Relaxed structures from a DFT study of interstitial Al at the Frank partial of vacancy type in Si (Fd-3m)

They can include metastable forms and reference structures, such as a clean host or a free molecule. Learned potentials proposed many of the starting structures, and made any amorphous part.

The defect in the dipole's cell (AlSi616, charge -1), relaxed in r2SCAN:
617
Lattice="21.269 -20.057 -2.2998 19.0102 20.057 1.6686 0 0 15.3992" pbc="T T T"
Si 31.855 -7.081 -0.556
Si 34.044 -6.102 -0.572
Si 34.072 -3.724 -0.572
Si 29.555 -3.29 -0.608
Si 36.286 -2.805 -0.613
Si 22.983 -13.391 -0.356
Si 23.014 -11.041 -0.362
Si 29.707 -10.611 -0.447
Si 25.242 -10.177 -0.394
Si 25.272 -7.824 -0.398
Si 20.737 -7.29 -0.356
Si 27.46 -6.844 -0.441
Si 20.735 -4.983 -0.354
Si 27.475 -4.485 -0.426
Si 22.937 -4.207 -0.366
Si 18.601 -1.133 -0.368
Si 18.422 -17.282 -0.328
Si 20.695 -16.528 -0.337
Si 20.727 -14.178 -0.333
Si 16.179 -13.303 -0.289
Si 16.198 -10.942 -0.283
Si 18.479 -10.33 -0.322
Si 18.498 -8.012 -0.333
Si 14.018 -6.862 -0.284
Si 14.037 -4.532 -0.323
Si 16.343 -4.162 -0.342
Si 22.772 -1.924 -0.296
Si 11.751 -9.683 -0.173
Si 11.727 -7.301 -0.15
Si 24.881 -1.1 -0.23
Si 7.347 -6.032 -0.069
Si 24.908 1.173 -0.148
Si 7.384 -3.62 -0.034
Si 9.656 -2.877 -0.04
Si 2.813 -0.379 0.049
Si 27.207 1.383 -0.035
Si 7.308 0.442 0.136
Si 9.543 -0.345 0.247
Al 30.737 0.484 0.936
Si 32.993 -0.452 1.207
Si 30.726 -3.92 1.338
Si 32.909 -2.88 1.31
Si 13.18 -1.36 1.278
Si 39.699 -0.38 1.314
Si 37.454 0.388 1.29
Si 30.719 -6.345 1.373
Si 15.458 -1.136 1.432
Si 30.554 3.053 1.433
Si 32.853 3.68 1.384
Si 32.92 6.097 1.424
Si 26.36 -13.262 1.54
Si 26.388 -10.888 1.526
Si 28.571 -9.893 1.485
Si 28.608 -7.508 1.477
Si 24.12 -7.14 1.536
Si 24.126 -4.81 1.55
Si 26.316 -3.867 1.528
Si 15.439 1.128 1.527
Si 21.849 -17.288 1.585
Si 24.108 -16.49 1.576
Si 17.306 -14.124 1.625
Si 24.13 -14.129 1.566
Si 19.583 -13.423 1.598
Si 19.615 -11.083 1.597
Si 21.869 -10.316 1.568
Si 21.893 -7.983 1.564
Si 15.106 -7.737 1.634
Si 17.396 -7.234 1.595
Si 17.421 -4.937 1.583
Si 19.64 -4.222 1.574
Si 12.963 -3.645 1.6
Si 19.616 -1.916 1.564
Si 21.759 -1.146 1.622
Si 17.548 1.947 1.6
Si 26.249 6.925 1.631
Si 28.511 7.489 1.583
Si 28.493 9.839 1.573
Si 24.071 10.991 1.628
Si 24.085 13.352 1.635
Si 12.831 -10.626 1.727
Si 15.105 -10.08 1.65
Si 26.121 -1.565 1.679
Si 21.732 1.156 1.665
Si 17.358 4.224 1.678
Si 23.939 4.197 1.667
Si 12.771 4.412 1.74
Si 26.238 4.584 1.659
Si 19.556 5.005 1.669
Si 19.543 7.311 1.678
Si 14.988 7.795 1.714
Si 21.779 8.043 1.661
Si 15.02 10.152 1.717
Si 21.792 10.362 1.656
Si 17.245 11.036 1.688
Si 17.274 13.388 1.686
Si 19.528 14.186 1.667
Si 19.557 16.537 1.675
Si 21.829 17.294 1.667
Si 10.651 -6.351 1.8
Si 10.658 -3.936 1.844
Si 23.88 1.921 1.754
Si 12.797 6.788 1.754
Si 10.56 10.577 1.767
Si 8.398 -6.955 1.851
Si 3.969 -3.546 1.918
Si 6.238 -2.79 1.907
Si 3.983 2.801 1.949
Si 10.687 3.142 1.934
Si 6.221 3.658 1.939
Si 6.231 6.05 1.912
Si 8.411 7.045 1.878
Si 6.189 -0.381 2.035
Si 27.775 0.121 1.961
Si 3.951 0.41 1.986
Si 10.563 0.68 2.229
Si 29.782 -0.752 2.924
Si 12.606 -0.114 3.145
Si 34.095 0.392 3.141
Si 34.04 -3.669 3.234
Si 29.564 -3.158 3.242
Si 36.273 -2.793 3.231
Si 36.326 -0.396 3.211
Si 31.859 -7.077 3.292
Si 34.035 -6.065 3.265
Si 34.01 2.814 3.277
Si 36.281 3.565 3.273
Si 29.708 -10.609 3.403
Si 27.464 -6.815 3.411
Si 27.501 -4.447 3.432
Si 16.455 -1.898 3.376
Si 14.229 1.582 3.447
Si 29.604 4.073 3.393
Si 29.6 6.471 3.446
Si 31.859 7.043 3.369
Si 18.423 -17.28 3.524
Si 20.697 -16.526 3.513
Si 20.728 -14.176 3.518
Si 22.984 -13.388 3.494
Si 23.016 -11.038 3.488
Si 18.472 -10.339 3.527
Si 25.244 -10.17 3.456
Si 18.493 -8.02 3.517
Si 25.279 -7.814 3.454
Si 20.732 -7.296 3.493
Si 20.73 -4.988 3.496
Si 14.033 -4.539 3.525
Si 16.34 -4.166 3.506
Si 22.931 -4.213 3.482
Si 22.781 -1.93 3.541
Si 18.598 -1.136 3.477
Si 18.56 1.163 3.524
Si 25.16 10.131 3.548
Si 27.422 10.73 3.507
Si 16.171 -13.32 3.56
Si 16.189 -10.956 3.566
Si 14.014 -6.872 3.564
Si 24.897 -1.111 3.596
Si 20.704 1.935 3.58
Si 27.316 3.69 3.583
Si 13.973 3.863 3.638
Si 20.649 4.241 3.591
Si 16.161 4.813 3.613
Si 22.862 4.966 3.59
Si 16.156 7.138 3.631
Si 22.877 7.265 3.585
Si 25.162 7.785 3.559
Si 18.38 7.992 3.607
Si 18.397 10.324 3.609
Si 20.648 11.101 3.586
Si 13.912 13.229 3.648
Si 20.674 13.439 3.588
Si 16.131 14.126 3.616
Si 22.95 14.148 3.567
Si 16.156 16.491 3.612
Si 18.41 17.299 3.604
Si 11.75 -9.701 3.671
Si 11.723 -7.314 3.697
Si 24.882 1.157 3.697
Si 11.662 7.479 3.692
Si 11.699 9.865 3.687
Si 13.882 10.859 3.653
Si 7.343 -6.021 3.784
Si 7.382 -3.613 3.818
Si 9.656 -2.875 3.81
Si 27.168 1.379 3.826
Si 9.553 6.315 3.802
Si 2.815 -0.378 3.901
Si 0.569 0.392 3.877
Si 7.358 2.876 3.867
Si 9.542 3.888 3.853
Si 7.308 0.443 3.986
Si 9.544 -0.343 4.097
Si 30.725 0.353 4.892
Si 32.964 -0.425 5.038
Si 13.18 -1.362 5.126
Si 37.461 0.392 5.142
Si 30.718 -6.337 5.214
Si 30.728 -3.906 5.157
Si 32.905 -2.871 5.153
Si 39.705 -0.38 5.166
Si 30.598 2.919 5.239
Si 32.872 3.651 5.228
Si 28.57 -9.89 5.333
Si 28.609 -7.502 5.322
Si 15.457 -1.138 5.279
Si 32.906 6.076 5.273
Si 21.845 -17.288 5.437
Si 24.106 -16.49 5.427
Si 24.13 -14.128 5.416
Si 19.58 -13.425 5.448
Si 26.36 -13.26 5.39
Si 19.612 -11.086 5.447
Si 26.389 -10.885 5.375
Si 21.866 -10.318 5.417
Si 21.89 -7.985 5.414
Si 17.39 -7.24 5.444
Si 24.117 -7.141 5.385
Si 17.415 -4.942 5.432
Si 24.118 -4.812 5.4
Si 19.634 -4.226 5.423
Si 26.306 -3.866 5.371
Si 12.962 -3.647 5.448
Si 19.615 -1.92 5.407
Si 15.441 1.127 5.375
Si 17.551 1.945 5.446
Si 28.536 7.396 5.385
Si 28.505 9.778 5.401
Si 17.302 -14.127 5.478
Si 15.098 -10.091 5.499
Si 15.1 -7.746 5.483
Si 26.081 -1.573 5.539
Si 21.759 -1.15 5.458
Si 21.716 1.151 5.513
Si 17.356 4.221 5.527
Si 23.941 4.186 5.512
Si 26.242 4.573 5.504
Si 19.553 5.003 5.518
Si 26.254 6.911 5.476
Si 19.542 7.309 5.528
Si 21.776 8.043 5.511
Si 21.79 10.362 5.506
Si 17.247 11.035 5.539
Si 24.068 10.99 5.478
Si 17.277 13.387 5.537
Si 24.085 13.352 5.484
Si 19.529 14.187 5.518
Si 19.559 16.537 5.525
Si 21.83 17.296 5.519
Si 12.824 -10.641 5.577
Si 10.65 -6.355 5.646
Si 23.861 1.911 5.601
Si 12.772 4.41 5.588
Si 12.799 6.784 5.602
Si 14.99 7.79 5.567
Si 15.023 10.146 5.57
Si 10.563 10.579 5.619
Si 8.4 -6.966 5.686
Si 10.658 -3.939 5.692
Si 8.412 7.046 5.729
Si 3.971 -3.546 5.768
Si 6.239 -2.788 5.759
Si 27.702 0.13 5.823
Si 3.952 0.411 5.837
Si 3.984 2.802 5.801
Si 10.689 3.14 5.784
Si 6.221 3.659 5.79
Si 6.231 6.051 5.763
Si 6.19 -0.379 5.887
Si 10.566 0.679 6.079
Si 29.725 -0.681 6.764
Si 12.609 -0.116 6.994
Si 34.072 0.393 7
Si 31.866 -7.09 7.124
Si 34.036 -6.065 7.107
Si 34.041 -3.665 7.081
Si 29.591 -3.158 7.076
Si 36.275 -2.796 7.08
Si 36.313 -0.398 7.05
Si 34.01 2.811 7.14
Si 36.281 3.563 7.127
Si 29.709 -10.612 7.248
Si 16.456 -1.898 7.224
Si 29.61 3.978 7.224
Si 31.854 7.024 7.217
Si 22.984 -13.387 7.344
Si 23.018 -11.035 7.337
Si 25.247 -10.164 7.305
Si 25.283 -7.805 7.302
Si 20.728 -7.3 7.342
Si 27.474 -6.803 7.258
Si 20.722 -4.993 7.345
Si 27.505 -4.424 7.271
Si 22.921 -4.219 7.332
Si 18.599 -1.137 7.322
Si 14.232 1.58 7.296
Si 29.607 6.409 7.271
Si 27.427 10.711 7.328
Si 18.412 -17.28 7.384
Si 20.69 -16.527 7.367
Si 20.726 -14.176 7.368
Si 16.167 -13.324 7.413
Si 16.186 -10.959 7.417
Si 18.468 -10.342 7.377
Si 18.488 -8.023 7.366
Si 14.013 -6.871 7.412
Si 14.033 -4.538 7.374
Si 16.339 -4.166 7.356
Si 22.749 -1.939 7.392
Si 18.556 1.162 7.376
Si 20.699 1.933 7.432
Si 27.306 3.674 7.432
Si 20.647 4.239 7.438
Si 22.86 4.962 7.432
Si 22.879 7.262 7.43
Si 25.165 7.78 7.403
Si 25.161 10.127 7.392
Si 20.648 11.1 7.436
Si 20.676 13.439 7.438
Si 22.95 14.148 7.416
Si 11.748 -9.698 7.516
Si 11.723 -7.312 7.545
Si 24.857 -1.12 7.452
Si 13.973 3.861 7.489
Si 16.163 4.807 7.463
Si 16.159 7.132 7.481
Si 11.665 7.474 7.539
Si 18.381 7.989 7.458
Si 11.704 9.858 7.531
Si 18.398 10.322 7.458
Si 13.88 10.87 7.495
Si 13.907 13.247 7.483
Si 16.131 14.13 7.463
Si 16.15 16.495 7.454
Si 18.407 17.299 7.452
Si 7.347 -6.031 7.626
Si 24.836 1.147 7.554
Si 7.384 -3.619 7.664
Si 9.657 -2.877 7.659
Si 0.57 0.392 7.729
Si 27.114 1.374 7.69
Si 7.36 2.875 7.717
Si 9.544 3.886 7.703
Si 9.555 6.313 7.651
Si 2.816 -0.378 7.751
Si 7.311 0.443 7.836
Si 9.546 -0.345 7.946
Si 30.722 0.328 8.747
Si 32.961 -0.449 8.899
Si 30.731 -6.372 9.047
Si 30.745 -3.956 8.986
Si 32.91 -2.898 9.012
Si 13.183 -1.362 8.976
Si 39.696 -0.381 9.011
Si 37.447 0.39 8.99
Si 15.462 -1.137 9.13
Si 30.597 2.902 9.117
Si 32.866 3.644 9.089
Si 32.902 6.073 9.129
Si 26.359 -13.262 9.238
Si 26.388 -10.888 9.223
Si 28.571 -9.896 9.178
Si 28.609 -7.511 9.167
Si 24.115 -7.144 9.233
Si 24.114 -4.816 9.245
Si 26.303 -3.87 9.218
Si 15.44 1.127 9.227
Si 28.53 7.411 9.195
Si 28.501 9.786 9.227
Si 21.848 -17.289 9.285
Si 24.107 -16.491 9.274
Si 17.297 -14.129 9.332
Si 24.13 -14.129 9.265
Si 19.577 -13.428 9.298
Si 19.611 -11.087 9.296
Si 21.866 -10.32 9.266
Si 15.101 -10.082 9.348
Si 21.889 -7.986 9.262
Si 15.101 -7.739 9.331
Si 17.392 -7.236 9.294
Si 17.415 -4.939 9.282
Si 19.633 -4.224 9.274
Si 12.963 -3.647 9.298
Si 19.604 -1.919 9.259
Si 21.744 -1.149 9.312
Si 17.55 1.944 9.3
Si 26.235 4.574 9.35
Si 26.253 6.913 9.322
Si 24.071 10.989 9.324
Si 24.086 13.35 9.332
Si 12.825 -10.624 9.425
Si 26.039 -1.583 9.39
Si 21.706 1.152 9.37
Si 17.358 4.22 9.378
Si 23.935 4.189 9.357
Si 12.773 4.408 9.438
Si 19.556 5.001 9.368
Si 19.544 7.308 9.377
Si 14.991 7.789 9.411
Si 21.779 8.041 9.359
Si 15.024 10.145 9.409
Si 21.792 10.36 9.354
Si 17.247 11.035 9.387
Si 17.277 13.388 9.383
Si 19.53 14.186 9.367
Si 19.558 16.537 9.373
Si 21.83 17.295 9.367
Si 8.402 -6.968 9.533
Si 10.651 -6.354 9.495
Si 10.658 -3.938 9.542
Si 23.848 1.916 9.464
Si 12.8 6.782 9.451
Si 10.566 10.57 9.458
Si 3.97 -3.547 9.617
Si 6.24 -2.792 9.606
Si 3.985 2.801 9.649
Si 10.689 3.139 9.634
Si 6.222 3.658 9.638
Si 6.232 6.05 9.611
Si 8.412 7.044 9.576
Si 6.193 -0.383 9.735
Si 27.655 0.118 9.667
Si 3.957 0.409 9.685
Si 10.566 0.678 9.928
Si 29.653 -0.853 10.481
Si 12.609 -0.116 10.844
Si 34.045 -6.104 10.943
Si 34.071 -3.723 10.913
Si 29.576 -3.265 10.891
Si 36.283 -2.803 10.929
Si 36.31 -0.402 10.902
Si 34.061 0.371 10.866
Si 31.862 -7.094 10.979
Si 33.975 2.807 11.016
Si 36.26 3.557 10.992
Si 29.56 4.094 11.026
Si 29.708 -10.615 11.097
Si 27.466 -6.832 11.107
Si 27.486 -4.466 11.116
Si 16.458 -1.896 11.078
Si 14.231 1.581 11.147
Si 29.586 6.484 11.093
Si 31.851 7.046 11.063
Si 18.417 -17.287 11.233
Si 20.691 -16.529 11.212
Si 20.726 -14.179 11.218
Si 22.982 -13.39 11.193
Si 23.015 -11.039 11.186
Si 18.481 -10.327 11.227
Si 25.244 -10.173 11.154
Si 18.497 -8.011 11.216
Si 25.275 -7.818 11.15
Si 20.734 -7.293 11.192
Si 20.728 -4.987 11.195
Si 14.035 -4.535 11.224
Si 16.341 -4.164 11.207
Si 22.927 -4.215 11.182
Si 22.737 -1.935 11.244
Si 18.601 -1.135 11.18
Si 18.555 1.163 11.231
Si 25.162 10.13 11.241
Si 27.428 10.71 11.171
Si 16.19 -13.285 11.266
Si 16.201 -10.928 11.267
Si 14.016 -6.867 11.263
Si 24.839 -1.114 11.31
Si 20.698 1.935 11.29
Si 27.287 3.688 11.285
Si 13.973 3.862 11.339
Si 20.65 4.241 11.289
Si 16.163 4.811 11.313
Si 22.865 4.965 11.286
Si 16.157 7.137 11.33
Si 22.88 7.264 11.28
Si 25.166 7.785 11.252
Si 18.381 7.99 11.306
Si 18.398 10.322 11.307
Si 13.883 10.858 11.336
Si 20.649 11.099 11.284
Si 13.914 13.229 11.318
Si 20.676 13.438 11.287
Si 16.133 14.126 11.31
Si 22.951 14.147 11.265
Si 16.154 16.492 11.302
Si 18.409 17.298 11.299
Si 11.75 -9.691 11.369
Si 11.724 -7.306 11.396
Si 24.856 1.154 11.404
Si 11.664 7.474 11.387
Si 11.702 9.858 11.378
Si 7.348 -6.033 11.476
Si 7.384 -3.621 11.514
Si 9.656 -2.877 11.509
Si 27.142 1.379 11.539
Si 9.554 6.312 11.499
Si 2.817 -0.38 11.595
Si 0.572 0.391 11.572
Si 7.359 2.874 11.566
Si 9.543 3.885 11.552
Si 7.309 0.441 11.686
Si 9.545 -0.345 11.796
Si 30.774 -0.289 12.466
Si 13.182 -1.362 12.827
Si 33.075 -0.641 12.755
Si 37.459 0.383 12.839
Si 30.723 -6.366 12.905
Si 30.74 -3.949 12.858
Si 32.986 -3.022 12.869
Si 39.704 -0.382 12.854
Si 28.571 -9.901 13.03
Si 28.609 -7.519 13.02
Si 15.46 -1.137 12.982
Si 32.88 3.746 12.96
Si 32.926 6.15 12.984
Si 21.847 -17.289 13.134
Si 24.106 -16.492 13.124
Si 24.129 -14.13 13.115
Si 19.581 -13.424 13.148
Si 26.359 -13.264 13.088
Si 19.615 -11.084 13.146
Si 26.387 -10.891 13.074
Si 21.868 -10.318 13.117
Si 21.891 -7.985 13.112
Si 17.401 -7.227 13.145
Si 24.117 -7.144 13.084
Si 17.423 -4.931 13.133
Si 24.121 -4.815 13.096
Si 19.641 -4.218 13.125
Si 26.308 -3.87 13.068
Si 12.963 -3.646 13.149
Si 19.615 -1.914 13.116
Si 15.438 1.128 13.079
Si 30.484 3.494 13.088
Si 28.525 7.432 13.063
Si 28.501 9.8 13.081
Si 17.304 -14.126 13.179
Si 15.114 -10.062 13.202
Si 15.111 -7.723 13.184
Si 26.042 -1.581 13.23
Si 21.757 -1.145 13.176
Si 21.723 1.156 13.222
Si 17.548 1.946 13.152
Si 17.358 4.223 13.228
Si 23.941 4.193 13.212
Si 26.239 4.591 13.212
Si 19.557 5.004 13.219
Si 26.251 6.927 13.176
Si 19.544 7.31 13.227
Si 21.78 8.042 13.209
Si 21.793 10.361 13.204
Si 17.246 11.034 13.236
Si 24.072 10.989 13.175
Si 17.276 13.387 13.233
Si 24.086 13.351 13.182
Si 19.529 14.185 13.216
Si 19.558 16.536 13.223
Si 21.83 17.294 13.216
Si 12.841 -10.598 13.28
Si 10.651 -6.353 13.347
Si 23.869 1.918 13.317
Si 12.772 4.411 13.289
Si 12.798 6.787 13.302
Si 14.989 7.794 13.263
Si 15.021 10.151 13.262
Si 10.564 10.567 13.309
Si 8.402 -6.967 13.387
Si 10.658 -3.937 13.393
Si 8.412 7.042 13.425
Si 3.97 -3.547 13.467
Si 6.239 -2.793 13.456
Si 27.689 0.092 13.479
Si 3.951 0.408 13.535
Si 3.984 2.8 13.499
Si 10.688 3.141 13.484
Si 6.221 3.657 13.487
Si 6.231 6.049 13.46
Si 6.189 -0.383 13.585
Si 10.564 0.679 13.778
Si 31.044 1.444 13.924
Si 29.622 -0.89 14.382
Si 36.327 -0.409 14.749
Si 12.606 -0.115 14.694
Si 34.089 0.366 14.696
Si 33.982 2.792 14.839
Si 36.265 3.558 14.829
Si 16.458 -1.894 14.928
Si 31.859 7.082 14.934
Si 14.228 1.582 14.998
Si 29.566 6.64 15.041
Si 27.428 10.712 15.033
Si 18.559 1.166 15.079
Si 20.703 1.937 15.137
Si 27.315 3.713 15.136
Si 20.651 4.243 15.14
Si 29.561 4.32 15.076
Si 22.866 4.967 15.138
Si 22.88 7.266 15.132
Si 25.165 7.789 15.108
Si 25.161 10.134 15.095
Si 20.649 11.1 15.135
Si 20.675 13.439 15.137
Si 22.951 14.147 15.115
Si 13.972 3.864 15.189
Si 16.162 4.813 15.163
Si 16.156 7.139 15.181
Si 11.662 7.479 15.24
Si 18.381 7.992 15.157
Si 11.699 9.865 15.234
Si 18.397 10.324 15.158
Si 13.88 10.866 15.194
Si 13.908 13.239 15.184
Si 16.131 14.125 15.161
Si 16.153 16.489 15.158
Si 18.408 17.297 15.15
Si 0.565 0.39 15.425
Si 7.358 2.875 15.416
Si 9.542 3.887 15.402
Si 9.553 6.315 15.351
